Relaxed structures from a DFT study of an adlayer of atomic I on Si-terminated TaSi2(10-12)

They can include metastable forms and reference structures, such as a clean host or a free molecule. Learned potentials proposed many of the starting structures, and made any amorphous part.

A slab (I6Si60Ta27), relaxed in rev-vdW-DF2 with the first 45 atoms held:
93
Lattice="14.3049 0 0 -4.6427 10.6756 0 0 0 22.5" pbc="T T F"
Si 10.787 1.638 6
Si 6.519 2.264 6.038
Si -0.298 5.197 6
Si 9.74 5.822 6.038
Si 2.923 8.755 6
Si -1.344 9.381 6.038
Si 13.721 0.529 6.488
Si 2.636 4.087 6.488
Si 5.857 7.646 6.488
Ta 8.317 0.564 6.88
Si 4.068 1.101 6.86
Ta 11.538 4.123 6.88
Si 7.289 4.66 6.86
Ta 0.454 7.681 6.88
Si 10.509 8.218 6.86
Ta 0.257 3.004 7.31
Ta 3.478 6.563 7.31
Ta 6.698 10.121 7.31
Ta 1.67 0.107 7.74
Ta 4.891 3.665 7.74
Ta 8.112 7.224 7.74
Si 9.069 3.049 7.759
Si -2.015 6.607 7.759
Si 1.205 10.166 7.759
Si 12.182 1.921 8.132
Si 1.098 5.48 8.132
Si 4.319 9.038 8.132
Si 6.761 2.045 8.581
Si 2.493 2.671 8.62
Si 9.981 5.604 8.581
Si 5.714 6.229 8.62
Si -1.103 9.162 8.581
Si 8.935 9.788 8.62
Si 9.695 0.936 9.069
Si -1.389 4.494 9.069
Si 1.831 8.053 9.069
Si 0.042 1.508 9.442
Si 3.263 5.067 9.442
Si 6.483 8.625 9.442
Ta 4.291 0.971 9.461
Ta 7.512 4.53 9.461
Ta 10.733 8.088 9.461
Ta 10.536 3.411 9.891
Ta -0.548 6.97 9.891
Ta 2.672 10.528 9.891
Ta 11.949 0.518 10.28
Si 5.06 3.441 10.318
Ta 0.864 4.073 10.283
Si 8.275 7.007 10.319
Ta 4.088 7.658 10.313
Si -2.802 10.566 10.315
Si 8.186 2.32 10.701
Si 11.409 5.882 10.701
Si 0.307 9.449 10.691
Si 12.774 3.086 11.143
Si 1.691 6.64 11.145
Si 4.928 10.254 11.123
Si 2.66 2.428 11.239
Si 5.89 5.996 11.221
Si 9.111 9.562 11.236
Si 5.673 1.342 11.723
Si 8.909 4.917 11.73
Si -2.161 8.467 11.731
Ta 0.261 1.422 11.979
Ta 3.47 4.953 11.97
Ta 6.706 8.551 11.973
Si 2.534 8.988 12.142
Si 10.438 1.885 12.2
Si -0.644 5.444 12.175
Ta 3.343 0.224 12.395
Ta 6.539 3.806 12.418
Ta 9.766 7.365 12.412
Ta 11.164 4.42 12.847
Si 12.177 0.26 12.928
Ta 7.905 0.859 12.864
Si 1.099 3.793 12.938
Ta 0.096 7.998 12.853
Si 4.282 7.235 12.955
Si 4.206 2.787 13.117
Si 7.399 6.37 13.117
Si -3.669 9.923 13.123
Si 4.773 9.452 13.433
Si 12.847 2.609 13.542
Si 8.84 3.173 13.49
Si 1.708 6.118 13.54
Si -2.232 6.715 13.496
Si 1.044 10.34 13.541
I 6.306 5.107 15.14
I 9.54 8.639 15.127
I 3.375 1.416 15.183
I 8.864 0.036 15.628
I 10.057 4.172 15.575
I -1.018 7.694 15.571

A slab (I6Si60Ta27), relaxed in rev-vdW-DF2 with the first 45 atoms held:
93
Lattice="14.3049 0 0 -4.6427 10.6756 0 0 0 22.5" pbc="T T F"
Si 10.787 1.638 6
Si 6.519 2.264 6.038
Si -0.298 5.197 6
Si 9.74 5.822 6.038
Si 2.923 8.755 6
Si -1.344 9.381 6.038
Si 13.721 0.529 6.488
Si 2.636 4.087 6.488
Si 5.857 7.646 6.488
Ta 8.317 0.564 6.88
Si 4.068 1.101 6.86
Ta 11.538 4.123 6.88
Si 7.289 4.66 6.86
Ta 0.454 7.681 6.88
Si 10.509 8.218 6.86
Ta 0.257 3.004 7.31
Ta 3.478 6.563 7.31
Ta 6.698 10.121 7.31
Ta 1.67 0.107 7.74
Ta 4.891 3.665 7.74
Ta 8.112 7.224 7.74
Si 9.069 3.049 7.759
Si -2.015 6.607 7.759
Si 1.205 10.166 7.759
Si 12.182 1.921 8.132
Si 1.098 5.48 8.132
Si 4.319 9.038 8.132
Si 6.761 2.045 8.581
Si 2.493 2.671 8.62
Si 9.981 5.604 8.581
Si 5.714 6.229 8.62
Si -1.103 9.162 8.581
Si 8.935 9.788 8.62
Si 9.695 0.936 9.069
Si -1.389 4.494 9.069
Si 1.831 8.053 9.069
Si 0.042 1.508 9.442
Si 3.263 5.067 9.442
Si 6.483 8.625 9.442
Ta 4.291 0.971 9.461
Ta 7.512 4.53 9.461
Ta 10.733 8.088 9.461
Ta 10.536 3.411 9.891
Ta -0.548 6.97 9.891
Ta 2.672 10.528 9.891
Ta 11.951 0.524 10.283
Si 5.047 3.446 10.303
Ta 0.871 4.085 10.283
Si 8.274 6.997 10.3
Ta 4.084 7.628 10.276
Si -2.806 10.567 10.32
Si 8.187 2.317 10.7
Si 11.402 5.877 10.701
Si 0.319 9.441 10.699
Si 12.769 3.083 11.143
Si 1.698 6.635 11.138
Si 4.92 10.18 11.133
Si 5.92 6.024 11.22
Si 9.097 9.562 11.236
Si 2.667 2.449 11.265
Si 5.677 1.351 11.744
Si 8.881 4.949 11.725
Si -2.176 8.463 11.745
Ta 0.253 1.425 11.984
Ta 3.499 4.982 11.983
Ta 6.718 8.501 12.01
Si 10.415 1.898 12.203
Si -0.662 5.433 12.185
Si 2.574 8.993 12.17
Ta 3.322 0.237 12.42
Ta 6.54 3.813 12.359
Ta 9.737 7.362 12.396
Ta 7.939 0.853 12.848
Ta 0.098 7.947 12.819
Si 12.177 0.301 12.917
Si 1.132 3.909 12.912
Ta 11.138 4.421 12.853
Si 4.335 7.398 12.913
Si -3.686 9.909 13.111
Si 4.211 2.811 13.152
Si 7.283 6.226 13.245
Si 12.918 2.708 13.549
Si 8.781 3.195 13.514
Si -2.246 6.716 13.502
Si 5.056 9.807 13.528
Si 0.985 10.244 13.501
Si 1.982 6.326 13.718
I 3.069 1.5 15.121
I 9.531 8.637 15.119
I -0.966 7.624 15.544
I 6.843 0.516 15.575
I 9.957 4.236 15.57
I 2.594 5.807 16.144

A slab (I6Si60Ta27), relaxed in rev-vdW-DF2 with the first 45 atoms held:
93
Lattice="14.3049 0 0 -4.6427 10.6756 0 0 0 22.5" pbc="T T F"
Si 10.787 1.638 6
Si 6.519 2.264 6.038
Si -0.298 5.197 6
Si 9.74 5.822 6.038
Si 2.923 8.755 6
Si -1.344 9.381 6.038
Si 13.721 0.529 6.488
Si 2.636 4.087 6.488
Si 5.857 7.646 6.488
Ta 8.317 0.564 6.88
Si 4.068 1.101 6.86
Ta 11.538 4.123 6.88
Si 7.289 4.66 6.86
Ta 0.454 7.681 6.88
Si 10.509 8.218 6.86
Ta 0.257 3.004 7.31
Ta 3.478 6.563 7.31
Ta 6.698 10.121 7.31
Ta 1.67 0.107 7.74
Ta 4.891 3.665 7.74
Ta 8.112 7.224 7.74
Si 9.069 3.049 7.759
Si -2.015 6.607 7.759
Si 1.205 10.166 7.759
Si 12.182 1.921 8.132
Si 1.098 5.48 8.132
Si 4.319 9.038 8.132
Si 6.761 2.045 8.581
Si 2.493 2.671 8.62
Si 9.981 5.604 8.581
Si 5.714 6.229 8.62
Si -1.103 9.162 8.581
Si 8.935 9.788 8.62
Si 9.695 0.936 9.069
Si -1.389 4.494 9.069
Si 1.831 8.053 9.069
Si 0.042 1.508 9.442
Si 3.263 5.067 9.442
Si 6.483 8.625 9.442
Ta 4.291 0.971 9.461
Ta 7.512 4.53 9.461
Ta 10.733 8.088 9.461
Ta 10.536 3.411 9.891
Ta -0.548 6.97 9.891
Ta 2.672 10.528 9.891
Ta 11.949 0.519 10.28
Si 5.048 3.446 10.303
Ta 0.868 4.076 10.283
Si 8.27 6.996 10.299
Ta 4.087 7.64 10.283
Si -2.802 10.571 10.317
Si 8.183 2.324 10.696
Si 11.398 5.877 10.704
Si 0.327 9.436 10.7
Si 12.764 3.078 11.145
Si 1.697 6.633 11.132
Si 4.925 10.187 11.14
Si 5.92 6.025 11.222
Si 9.097 9.563 11.236
Si 2.671 2.454 11.262
Si 5.694 1.352 11.74
Si 8.88 4.946 11.729
Si -2.186 8.469 11.736
Ta 0.255 1.429 11.986
Ta 3.505 4.98 11.988
Ta 6.717 8.508 12.001
Si 10.402 1.893 12.191
Si -0.653 5.443 12.188
Si 2.579 8.988 12.183
Ta 3.325 0.242 12.416
Ta 6.543 3.812 12.358
Ta 9.73 7.364 12.396
Ta 7.96 0.834 12.819
Ta 0.074 7.973 12.844
Si 12.144 0.292 12.915
Si 1.107 3.854 12.925
Ta 11.137 4.417 12.856
Si 4.378 7.435 12.911
Si 4.22 2.801 13.144
Si -3.684 9.918 13.11
Si 7.282 6.221 13.246
Si 12.878 2.671 13.548
Si 8.781 3.182 13.511
Si 1.86 6.266 13.534
Si -2.256 6.709 13.499
Si 0.995 10.271 13.498
Si 5.142 9.835 13.708
I 3.079 1.482 15.132
I 9.521 8.662 15.092
I 6.884 0.514 15.546
I 9.954 4.212 15.571
I -1.028 7.691 15.563
I 5.648 9.282 16.16

A slab (I8Si60Ta27), relaxed in rev-vdW-DF2 with the first 45 atoms held:
95
Lattice="14.3049 0 0 -4.6427 10.6756 0 0 0 22.5" pbc="T T F"
Si 10.787 1.638 6
Si 6.519 2.264 6.038
Si -0.298 5.197 6
Si 9.74 5.822 6.038
Si 2.923 8.755 6
Si -1.344 9.381 6.038
Si 13.721 0.529 6.488
Si 2.636 4.087 6.488
Si 5.857 7.646 6.488
Ta 8.317 0.564 6.88
Si 4.068 1.101 6.86
Ta 11.538 4.123 6.88
Si 7.289 4.66 6.86
Ta 0.454 7.681 6.88
Si 10.509 8.218 6.86
Ta 0.257 3.004 7.31
Ta 3.478 6.563 7.31
Ta 6.698 10.121 7.31
Ta 1.67 0.107 7.74
Ta 4.891 3.665 7.74
Ta 8.112 7.224 7.74
Si 9.069 3.049 7.759
Si -2.015 6.607 7.759
Si 1.205 10.166 7.759
Si 12.182 1.921 8.132
Si 1.098 5.48 8.132
Si 4.319 9.038 8.132
Si 6.761 2.045 8.581
Si 2.493 2.671 8.62
Si 9.981 5.604 8.581
Si 5.714 6.229 8.62
Si -1.103 9.162 8.581
Si 8.935 9.788 8.62
Si 9.695 0.936 9.069
Si -1.389 4.494 9.069
Si 1.831 8.053 9.069
Si 0.042 1.508 9.442
Si 3.263 5.067 9.442
Si 6.483 8.625 9.442
Ta 4.291 0.971 9.461
Ta 7.512 4.53 9.461
Ta 10.733 8.088 9.461
Ta 10.536 3.411 9.891
Ta -0.548 6.97 9.891
Ta 2.672 10.528 9.891
Ta 11.955 0.526 10.279
Si 5.059 3.446 10.317
Ta 0.866 4.075 10.272
Si 8.275 7.003 10.32
Ta 4.093 7.646 10.278
Si -2.806 10.565 10.317
Si 8.183 2.324 10.697
Si 11.4 5.882 10.7
Si 0.322 9.435 10.701
Si 12.778 3.086 11.138
Si 1.691 6.636 11.131
Si 4.917 10.204 11.136
Si 2.66 2.444 11.242
Si 5.88 6 11.239
Si 9.101 9.558 11.242
Si 5.694 1.344 11.74
Si 8.91 4.902 11.747
Si -2.185 8.464 11.743
Ta 0.251 1.42 11.977
Ta 3.478 4.972 11.981
Ta 6.693 8.534 11.974
Si 10.42 1.872 12.173
Si -0.653 5.437 12.177
Si 2.573 8.99 12.187
Ta 3.318 0.243 12.418
Ta 6.543 3.797 12.416
Ta 9.757 7.358 12.421
Ta 7.959 0.833 12.819
Ta 11.177 4.387 12.822
Ta 0.075 7.967 12.847
Si 12.193 0.346 12.904
Si 1.088 3.86 12.908
Si 4.356 7.467 12.902
Si 4.197 2.791 13.113
Si 7.398 6.351 13.123
Si -3.681 9.92 13.123
Si 8.852 3.135 13.507
Si 1.904 6.311 13.536
Si -2.237 6.683 13.508
Si 0.993 10.265 13.507
Si 13.037 2.755 13.718
Si 5.231 9.927 13.716
I 3.137 1.539 15.118
I 6.327 5.082 15.127
I 9.558 8.665 15.108
I 6.904 0.514 15.547
I 10.109 4.06 15.546
I -1.004 7.641 15.574
I -0.759 2.2 16.164
I 5.696 9.337 16.16

A slab (I8Si60Ta27), relaxed in rev-vdW-DF2 with the first 45 atoms held:
95
Lattice="14.3049 0 0 -4.6427 10.6756 0 0 0 22.5" pbc="T T F"
Si 10.787 1.638 6
Si 6.519 2.264 6.038
Si -0.298 5.197 6
Si 9.74 5.822 6.038
Si 2.923 8.755 6
Si -1.344 9.381 6.038
Si 13.721 0.529 6.488
Si 2.636 4.087 6.488
Si 5.857 7.646 6.488
Ta 8.317 0.564 6.88
Si 4.068 1.101 6.86
Ta 11.538 4.123 6.88
Si 7.289 4.66 6.86
Ta 0.454 7.681 6.88
Si 10.509 8.218 6.86
Ta 0.257 3.004 7.31
Ta 3.478 6.563 7.31
Ta 6.698 10.121 7.31
Ta 1.67 0.107 7.74
Ta 4.891 3.665 7.74
Ta 8.112 7.224 7.74
Si 9.069 3.049 7.759
Si -2.015 6.607 7.759
Si 1.205 10.166 7.759
Si 12.182 1.921 8.132
Si 1.098 5.48 8.132
Si 4.319 9.038 8.132
Si 6.761 2.045 8.581
Si 2.493 2.671 8.62
Si 9.981 5.604 8.581
Si 5.714 6.229 8.62
Si -1.103 9.162 8.581
Si 8.935 9.788 8.62
Si 9.695 0.936 9.069
Si -1.389 4.494 9.069
Si 1.831 8.053 9.069
Si 0.042 1.508 9.442
Si 3.263 5.067 9.442
Si 6.483 8.625 9.442
Ta 4.291 0.971 9.461
Ta 7.512 4.53 9.461
Ta 10.733 8.088 9.461
Ta 10.536 3.411 9.891
Ta -0.548 6.97 9.891
Ta 2.672 10.528 9.891
Ta 11.953 0.525 10.28
Si 5.06 3.442 10.321
Ta 0.868 4.079 10.279
Si 8.276 7.008 10.321
Ta 4.089 7.655 10.305
Si -2.81 10.562 10.319
Si 8.191 2.319 10.703
Si 11.408 5.884 10.699
Si 0.301 9.452 10.691
Si 12.777 3.085 11.14
Si 1.692 6.641 11.141
Si 4.928 10.263 11.132
Si 5.891 6.004 11.233
Si 9.113 9.565 11.243
Si 2.658 2.431 11.252
Si 5.663 1.344 11.73
Si 8.917 4.914 11.736
Si -2.163 8.464 11.745
Ta 0.256 1.422 11.977
Ta 3.461 4.958 11.978
Ta 6.71 8.554 11.977
Si 10.439 1.874 12.219
Si -0.661 5.434 12.176
Si 2.542 8.98 12.152
Ta 3.336 0.222 12.4
Ta 6.541 3.808 12.421
Ta 9.77 7.361 12.415
Ta 11.185 4.4 12.825
Ta 0.109 7.976 12.832
Si 12.227 0.321 12.911
Ta 7.898 0.861 12.867
Si 1.097 3.868 12.908
Si 4.259 7.268 12.939
Si 4.205 2.794 13.127
Si 7.417 6.369 13.113
Si -3.676 9.924 13.133
Si 4.812 9.494 13.449
Si 8.85 3.178 13.497
Si -2.227 6.706 13.505
Si 1.043 10.324 13.541
Si 13.067 2.776 13.717
Si 1.834 6.208 13.717
I 6.349 5.137 15.122
I 9.56 8.645 15.127
I 3.401 1.422 15.164
I -0.98 7.646 15.547
I 8.864 0.049 15.633
I 10.117 4.112 15.553
I -0.715 2.201 16.15
I 2.4 5.666 16.154

A slab (I8Si60Ta27), relaxed in rev-vdW-DF2 with the first 45 atoms held:
95
Lattice="14.3049 0 0 -4.6427 10.6756 0 0 0 22.5" pbc="T T F"
Si 10.787 1.638 6
Si 6.519 2.264 6.038
Si -0.298 5.197 6
Si 9.74 5.822 6.038
Si 2.923 8.755 6
Si -1.344 9.381 6.038
Si 13.721 0.529 6.488
Si 2.636 4.087 6.488
Si 5.857 7.646 6.488
Ta 8.317 0.564 6.88
Si 4.068 1.101 6.86
Ta 11.538 4.123 6.88
Si 7.289 4.66 6.86
Ta 0.454 7.681 6.88
Si 10.509 8.218 6.86
Ta 0.257 3.004 7.31
Ta 3.478 6.563 7.31
Ta 6.698 10.121 7.31
Ta 1.67 0.107 7.74
Ta 4.891 3.665 7.74
Ta 8.112 7.224 7.74
Si 9.069 3.049 7.759
Si -2.015 6.607 7.759
Si 1.205 10.166 7.759
Si 12.182 1.921 8.132
Si 1.098 5.48 8.132
Si 4.319 9.038 8.132
Si 6.761 2.045 8.581
Si 2.493 2.671 8.62
Si 9.981 5.604 8.581
Si 5.714 6.229 8.62
Si -1.103 9.162 8.581
Si 8.935 9.788 8.62
Si 9.695 0.936 9.069
Si -1.389 4.494 9.069
Si 1.831 8.053 9.069
Si 0.042 1.508 9.442
Si 3.263 5.067 9.442
Si 6.483 8.625 9.442
Ta 4.291 0.971 9.461
Ta 7.512 4.53 9.461
Ta 10.733 8.088 9.461
Ta 10.536 3.411 9.891
Ta -0.548 6.97 9.891
Ta 2.672 10.528 9.891
Ta 11.955 0.529 10.283
Si 5.047 3.448 10.307
Ta 0.87 4.08 10.278
Si 8.267 6.995 10.307
Ta 4.089 7.638 10.279
Si -2.808 10.566 10.324
Si 8.185 2.321 10.698
Si 11.398 5.881 10.699
Si 0.321 9.439 10.7
Si 12.772 3.092 11.147
Si 1.697 6.636 11.142
Si 4.926 10.19 11.143
Si 5.914 6.026 11.23
Si 9.095 9.56 11.245
Si 2.667 2.451 11.269
Si 8.886 4.939 11.734
Si 5.678 1.348 11.759
Si -2.189 8.46 11.76
Ta 0.246 1.428 11.983
Ta 3.494 4.979 11.986
Ta 6.711 8.503 12.009
Si 10.396 1.891 12.202
Si -0.668 5.435 12.184
Si 2.567 8.994 12.174
Ta 3.32 0.236 12.428
Ta 6.544 3.81 12.363
Ta 9.729 7.356 12.409
Ta 7.958 0.835 12.822
Ta 11.157 4.401 12.825
Ta 0.095 7.947 12.822
Si 12.193 0.374 12.905
Si 1.125 3.926 12.907
Si 4.362 7.481 12.907
Si -3.689 9.92 13.117
Si 4.211 2.813 13.15
Si 7.283 6.214 13.244
Si 8.787 3.186 13.525
Si -2.246 6.692 13.513
Si 0.994 10.244 13.514
Si 13.067 2.821 13.728
Si 2.079 6.435 13.729
Si 5.253 9.961 13.721
I 3.121 1.514 15.116
I 9.56 8.662 15.099
I 10.029 4.158 15.549
I -0.951 7.58 15.548
I 6.906 0.466 15.551
I 2.644 5.847 16.134
I 5.736 9.371 16.15
I -0.763 2.245 16.162

A slab (I8Si60Ta27), relaxed in rev-vdW-DF2 with the first 45 atoms held:
95
Lattice="14.3049 0 0 -4.6427 10.6756 0 0 0 22.5" pbc="T T F"
Si 10.787 1.638 6
Si 6.519 2.264 6.038
Si -0.298 5.197 6
Si 9.74 5.822 6.038
Si 2.923 8.755 6
Si -1.344 9.381 6.038
Si 13.721 0.529 6.488
Si 2.636 4.087 6.488
Si 5.857 7.646 6.488
Ta 8.317 0.564 6.88
Si 4.068 1.101 6.86
Ta 11.538 4.123 6.88
Si 7.289 4.66 6.86
Ta 0.454 7.681 6.88
Si 10.509 8.218 6.86
Ta 0.257 3.004 7.31
Ta 3.478 6.563 7.31
Ta 6.698 10.121 7.31
Ta 1.67 0.107 7.74
Ta 4.891 3.665 7.74
Ta 8.112 7.224 7.74
Si 9.069 3.049 7.759
Si -2.015 6.607 7.759
Si 1.205 10.166 7.759
Si 12.182 1.921 8.132
Si 1.098 5.48 8.132
Si 4.319 9.038 8.132
Si 6.761 2.045 8.581
Si 2.493 2.671 8.62
Si 9.981 5.604 8.581
Si 5.714 6.229 8.62
Si -1.103 9.162 8.581
Si 8.935 9.788 8.62
Si 9.695 0.936 9.069
Si -1.389 4.494 9.069
Si 1.831 8.053 9.069
Si 0.042 1.508 9.442
Si 3.263 5.067 9.442
Si 6.483 8.625 9.442
Ta 4.291 0.971 9.461
Ta 7.512 4.53 9.461
Ta 10.733 8.088 9.461
Ta 10.536 3.411 9.891
Ta -0.548 6.97 9.891
Ta 2.672 10.528 9.891
Ta 11.957 0.523 10.279
Si 5.052 3.446 10.328
Ta 0.866 4.086 10.278
Si 8.282 7.005 10.326
Ta 4.095 7.64 10.275
Si -2.805 10.556 10.329
Si 8.185 2.322 10.703
Si 11.397 5.884 10.688
Si 0.315 9.438 10.695
Si 12.773 3.092 11.143
Si 4.917 10.208 11.147
Si 2.657 2.441 11.25
Si 1.698 6.656 11.151
Si 5.883 6.006 11.258
Si 9.099 9.55 11.264
Si 5.68 1.336 11.767
Si 8.912 4.903 11.751
Si -2.202 8.44 11.761
Ta 0.245 1.419 11.983
Ta 3.467 4.99 11.987
Ta 6.695 8.538 11.981
Si -0.699 5.44 12.132
Si 10.433 1.885 12.192
Si 2.554 8.996 12.187
Ta 3.321 0.231 12.436
Ta 6.545 3.797 12.424
Ta 9.792 7.332 12.417
Ta 7.96 0.837 12.83
Ta 11.193 4.441 12.828
Ta 0.07 7.954 12.783
Si 12.207 0.346 12.908
Si 1.094 3.934 12.898
Si 4.322 7.462 12.907
Si 4.184 2.809 13.121
Si 7.417 6.366 13.136
Si -3.667 9.911 13.127
Si 8.863 3.142 13.516
Si 0.987 10.231 13.545
Si -2.077 6.755 13.65
Si -1.21 2.845 13.725
Si 5.221 9.912 13.726
Si 1.853 6.312 13.761
I 3.129 1.579 15.114
I 6.327 5.106 15.112
I 9.803 8.562 15.158
I 10.101 4.096 15.546
I 6.92 0.524 15.56
I -0.762 2.187 16.145
I 5.75 9.322 16.146
I 2.332 5.764 16.197

A slab (I12Si60Ta27), relaxed in rev-vdW-DF2 with the first 45 atoms held:
99
Lattice="14.3049 0 0 -4.6427 10.6756 0 0 0 22.5" pbc="T T F"
Si 10.787 1.638 6
Si 6.519 2.264 6.038
Si -0.298 5.197 6
Si 9.74 5.822 6.038
Si 2.923 8.755 6
Si -1.344 9.381 6.038
Si 13.721 0.529 6.488
Si 2.636 4.087 6.488
Si 5.857 7.646 6.488
Ta 8.317 0.564 6.88
Si 4.068 1.101 6.86
Ta 11.538 4.123 6.88
Si 7.289 4.66 6.86
Ta 0.454 7.681 6.88
Si 10.509 8.218 6.86
Ta 0.257 3.004 7.31
Ta 3.478 6.563 7.31
Ta 6.698 10.121 7.31
Ta 1.67 0.107 7.74
Ta 4.891 3.665 7.74
Ta 8.112 7.224 7.74
Si 9.069 3.049 7.759
Si -2.015 6.607 7.759
Si 1.205 10.166 7.759
Si 12.182 1.921 8.132
Si 1.098 5.48 8.132
Si 4.319 9.038 8.132
Si 6.761 2.045 8.581
Si 2.493 2.671 8.62
Si 9.981 5.604 8.581
Si 5.714 6.229 8.62
Si -1.103 9.162 8.581
Si 8.935 9.788 8.62
Si 9.695 0.936 9.069
Si -1.389 4.494 9.069
Si 1.831 8.053 9.069
Si 0.042 1.508 9.442
Si 3.263 5.067 9.442
Si 6.483 8.625 9.442
Ta 4.291 0.971 9.461
Ta 7.512 4.53 9.461
Ta 10.733 8.088 9.461
Ta 10.536 3.411 9.891
Ta -0.548 6.97 9.891
Ta 2.672 10.528 9.891
Ta 11.957 0.534 10.348
Si 5.068 3.47 10.3
Ta 0.869 4.085 10.284
Ta 4.071 7.637 10.26
Si -2.826 10.541 10.319
Si 8.283 7.04 10.351
Si 8.133 2.317 10.68
Si 11.416 5.877 10.723
Si 0.299 9.418 10.682
Si 12.818 3.141 11.108
Si 1.691 6.658 11.133
Si 2.692 2.444 11.184
Si 5.892 6.015 11.187
Si 4.931 10.215 11.225
Si 9.081 9.574 11.368
Si 5.691 1.394 11.717
Si 8.937 4.929 11.76
Si -2.194 8.464 11.812
Ta 0.351 1.452 11.942
Ta 3.474 4.99 11.948
Si 10.233 1.892 12.033
Ta 6.646 8.491 12.02
Si -0.686 5.487 12.164
Si 2.509 8.974 12.166
Ta 3.354 0.25 12.336
Ta 6.552 3.84 12.399
Ta 9.819 7.306 12.468
Ta 11.254 4.322 12.843
Ta 0.099 7.988 12.844
Ta 7.892 0.869 12.905
Si 1.185 3.936 12.868
Si 4.294 7.306 12.884
Si 12.342 1.404 12.957
Si 4.209 2.83 13.048
Si 7.348 6.334 13.198
Si -3.611 9.929 13.289
Si 8.809 3.178 13.51
Si 1 10.314 13.533
Si 1.871 6.221 13.71
Si -2.153 6.675 13.765
Si 4.597 9.497 13.789
Si -0.831 3.25 13.969
I 7.202 10.067 14.526
I 3.423 1.594 15.05
I 6.023 4.649 15.132
I 8.905 7.017 15.199
I 10.234 3.679 15.498
I 0.462 8.873 15.61
I 7.512 1.162 15.742
I -3.524 9.841 15.86
I 2.159 5.388 16.095
I 4.448 8.386 16.129
I -1.841 6.344 16.325
I -0.559 2.556 16.361

A slab (I12Si60Ta27), relaxed in rev-vdW-DF2 with the first 45 atoms held:
99
Lattice="14.3049 0 0 -4.6427 10.6756 0 0 0 22.5" pbc="T T F"
Si 10.787 1.638 6
Si 6.519 2.264 6.038
Si -0.298 5.197 6
Si 9.74 5.822 6.038
Si 2.923 8.755 6
Si -1.344 9.381 6.038
Si 13.721 0.529 6.488
Si 2.636 4.087 6.488
Si 5.857 7.646 6.488
Ta 8.317 0.564 6.88
Si 4.068 1.101 6.86
Ta 11.538 4.123 6.88
Si 7.289 4.66 6.86
Ta 0.454 7.681 6.88
Si 10.509 8.218 6.86
Ta 0.257 3.004 7.31
Ta 3.478 6.563 7.31
Ta 6.698 10.121 7.31
Ta 1.67 0.107 7.74
Ta 4.891 3.665 7.74
Ta 8.112 7.224 7.74
Si 9.069 3.049 7.759
Si -2.015 6.607 7.759
Si 1.205 10.166 7.759
Si 12.182 1.921 8.132
Si 1.098 5.48 8.132
Si 4.319 9.038 8.132
Si 6.761 2.045 8.581
Si 2.493 2.671 8.62
Si 9.981 5.604 8.581
Si 5.714 6.229 8.62
Si -1.103 9.162 8.581
Si 8.935 9.788 8.62
Si 9.695 0.936 9.069
Si -1.389 4.494 9.069
Si 1.831 8.053 9.069
Si 0.042 1.508 9.442
Si 3.263 5.067 9.442
Si 6.483 8.625 9.442
Ta 4.291 0.971 9.461
Ta 7.512 4.53 9.461
Ta 10.733 8.088 9.461
Ta 10.536 3.411 9.891
Ta -0.548 6.97 9.891
Ta 2.672 10.528 9.891
Ta 11.964 0.511 10.347
Si 5.088 3.476 10.333
Ta 0.867 4.083 10.281
Si 8.285 7.015 10.332
Ta 4.073 7.659 10.33
Si -2.83 10.539 10.317
Si 8.137 2.314 10.691
Si 11.407 5.879 10.726
Si 0.243 9.418 10.67
Si 12.813 3.113 11.122
Si 5.917 5.992 11.132
Si 2.701 2.461 11.198
Si 1.714 6.668 11.165
Si 4.96 10.254 11.175
Si 9.095 9.55 11.339
Si 5.661 1.402 11.736
Si 8.926 4.88 11.75
Si -2.218 8.46 11.816
Ta 0.342 1.437 11.946
Si 10.275 1.881 12.03
Ta 3.499 5.019 12.005
Ta 6.695 8.455 11.985
Si 2.32 8.996 12.018
Si -0.692 5.48 12.173
Ta 3.327 0.245 12.35
Ta 6.526 3.818 12.543
Ta 9.778 7.28 12.472
Ta 11.237 4.315 12.834
Ta 7.898 0.805 12.853
Si 1.169 3.888 12.861
Ta 0.056 7.994 12.86
Si 12.335 1.17 12.973
Si 4.162 2.841 13.12
Si 4.368 8.902 13.051
Si 7.342 6.271 13.188
Si -3.654 9.885 13.291
Si 8.827 3.106 13.518
Si 0.973 10.335 13.55
Si 1.748 6.147 13.713
Si 4.91 6.672 13.672
Si -2.191 6.659 13.768
Si -0.896 3.133 13.892
I 7.1 9.918 14.524
I 3.234 1.538 15.03
I 8.805 6.846 15.213
I 6.268 3.718 15.429
I 10.278 3.584 15.492
I 8.279 0.385 15.586
I 0.486 8.883 15.633
I -3.574 9.737 15.847
I 1.97 5.299 16.093
I 5.084 7.257 16.18
I -0.602 2.46 16.303
I -1.89 6.327 16.325
